Relaxed point defects in TiSc2O5 (Cmcm)

Each is one defect in a periodic cell, named by the atoms that it adds and removes. Nearby atoms may have rearranged, and its site needn't be the most stable one. Unless it was free, the lattice is the bulk crystal's, which may come from another functional.

O in place of one Sc atom (O51Sc19Ti10, charge -5), loosely relaxed in r2SCAN:
80
Lattice="0 0 -10.0627 0 10.2568 0 9.6782 5.1284 0" pbc="T T T"
Sc 1.924 3.678 -9.403
Sc 5.852 3.694 -9.376
Sc 3.814 8.842 -9.358
Sc 7.755 8.775 -9.376
O 3.921 3.104 -9.261
O 9.673 8.214 -9.286
O 5.757 8.224 -9.198
O 7.752 13.281 -9.188
Sc 9.629 14.153 -9.163
O 1.876 8.231 -9.135
O 0.728 0.643 -9.022
O 1.927 5.633 -8.803
O 5.728 5.645 -8.816
O 7.746 10.733 -8.779
O 3.927 10.795 -8.814
O 2.129 2.594 -7.566
Ti 1.9 6.949 -7.483
Ti 5.806 6.994 -7.502
O 7.619 7.53 -7.539
O 3.82 7.622 -7.499
Ti 7.785 12.087 -7.469
Ti 3.882 12.166 -7.509
O 9.671 12.604 -7.49
O 5.828 12.77 -7.501
Ti 0.068 1.447 -7.416
O 8.726 4.977 -7.431
O 1.954 5.611 -6.205
O 5.754 5.648 -6.193
O 9.657 8.277 -6.196
O 7.711 10.727 -6.201
O 3.961 10.794 -6.213
O 0.995 0.639 -6.146
O 3.896 3.106 -5.794
O 1.871 8.21 -5.834
O 5.776 8.23 -5.834
O 7.775 13.284 -5.781
Sc 9.669 14.31 -5.788
Sc 3.829 8.846 -5.653
Sc 1.837 3.57 -5.634
Sc 5.845 3.688 -5.638
Sc 7.817 8.71 -5.626
Sc 1.882 6.61 -4.356
Sc 5.81 6.625 -4.328
Sc 7.773 11.712 -4.344
Sc 3.853 11.764 -4.337
O 3.841 7.215 -4.161
O 5.818 12.322 -4.161
O 7.697 7.243 -4.099
O 1.987 2.169 -4.048
O 9.67 12.145 -3.974
O 1.865 4.681 -3.806
O 5.818 4.655 -3.776
O 3.855 9.788 -3.778
O 7.77 9.76 -3.778
O 9.528 14.789 -3.81
O 3.98 2.704 -2.466
Ti 1.84 3.304 -2.545
Ti 5.817 3.298 -2.479
O 5.727 7.807 -2.455
O 1.942 7.895 -2.465
Ti 3.833 8.439 -2.475
Ti 7.792 8.38 -2.533
O 7.704 12.932 -2.467
Ti 9.616 13.615 -2.513
O 9.661 8.082 -2.32
O 2.053 4.685 -1.18
O 5.831 4.656 -1.174
O 7.603 9.738 -1.16
O 3.841 9.789 -1.173
O 9.503 14.874 -1.098
O 1.983 2.096 -0.921
O 7.725 7.136 -0.812
O 3.828 7.226 -0.776
O 9.664 12.245 -0.821
O 5.834 12.323 -0.787
Sc 0.053 1.486 -0.69
Sc 1.883 6.599 -0.604
Sc 5.772 6.613 -0.615
Sc 7.771 11.682 -0.597
Sc 3.898 11.755 -0.628

O in place of one Sc atom (O51Sc19Ti10, charge -4, atomic moments summing to 0.9 μB), loosely relaxed in r2SCAN:
80
Lattice="0 0 -10.0627 0 10.2568 0 9.6782 5.1284 0" pbc="T T T"
Sc 1.924 3.684 -9.409
Sc 5.835 3.684 -9.371
Sc 3.829 8.83 -9.354
Sc 7.746 8.797 -9.399
O 3.899 3.096 -9.235
O 5.776 8.217 -9.189
O 9.667 8.218 -9.24
O 1.89 8.232 -9.126
O 7.758 13.33 -9.149
Sc 9.658 14.138 -9.141
O 0.612 0.675 -9.048
O 1.935 5.634 -8.799
O 5.758 5.638 -8.817
O 7.734 10.748 -8.79
O 3.915 10.785 -8.816
O 2.062 2.537 -7.555
O 7.677 7.495 -7.56
Ti 0.027 1.645 -7.512
Ti 1.907 6.948 -7.474
Ti 5.819 6.978 -7.506
O 3.848 7.602 -7.5
Ti 3.861 12.141 -7.511
Ti 7.772 12.074 -7.469
O 9.672 12.576 -7.468
O 5.809 12.744 -7.503
O 8.829 4.996 -7.277
O 0.884 0.533 -6.3
O 1.987 5.615 -6.197
O 5.768 5.642 -6.198
O 9.673 8.289 -6.197
O 7.692 10.72 -6.199
O 3.919 10.785 -6.209
O 3.877 3.1 -5.815
O 1.908 8.208 -5.826
O 5.809 8.221 -5.849
O 7.742 13.287 -5.793
Sc 3.855 8.83 -5.656
Sc 1.856 3.605 -5.621
Sc 5.819 3.682 -5.642
Sc 7.823 8.718 -5.612
Sc 9.656 14.147 -5.644
Sc 1.901 6.617 -4.351
Sc 5.824 6.615 -4.323
Sc 7.76 11.716 -4.345
Sc 3.842 11.752 -4.331
O 3.86 7.21 -4.16
O 5.807 12.317 -4.159
O 1.973 2.167 -4.08
O 7.704 7.257 -4.095
O 9.669 12.279 -4.126
O 5.817 4.646 -3.777
O 1.84 4.69 -3.796
O 3.862 9.779 -3.778
O 7.814 9.776 -3.783
O 9.577 14.855 -3.758
O 3.96 2.706 -2.471
Ti 1.846 3.302 -2.547
Ti 5.807 3.295 -2.478
O 5.735 7.814 -2.455
O 1.935 7.871 -2.472
Ti 3.842 8.435 -2.474
Ti 7.803 8.393 -2.534
O 7.718 12.93 -2.476
Ti 9.624 13.623 -2.5
O 9.668 8.085 -2.325
O 5.822 4.65 -1.175
O 2.043 4.677 -1.179
O 3.84 9.783 -1.171
O 7.614 9.762 -1.167
O 9.508 14.856 -1.087
O 1.976 2.094 -0.917
O 3.836 7.223 -0.773
O 7.727 7.156 -0.822
O 5.832 12.331 -0.783
O 9.67 12.262 -0.802
Sc 0.038 1.472 -0.738
Sc 1.889 6.595 -0.601
Sc 5.778 6.607 -0.623
Sc 3.892 11.747 -0.628
Sc 7.776 11.702 -0.597
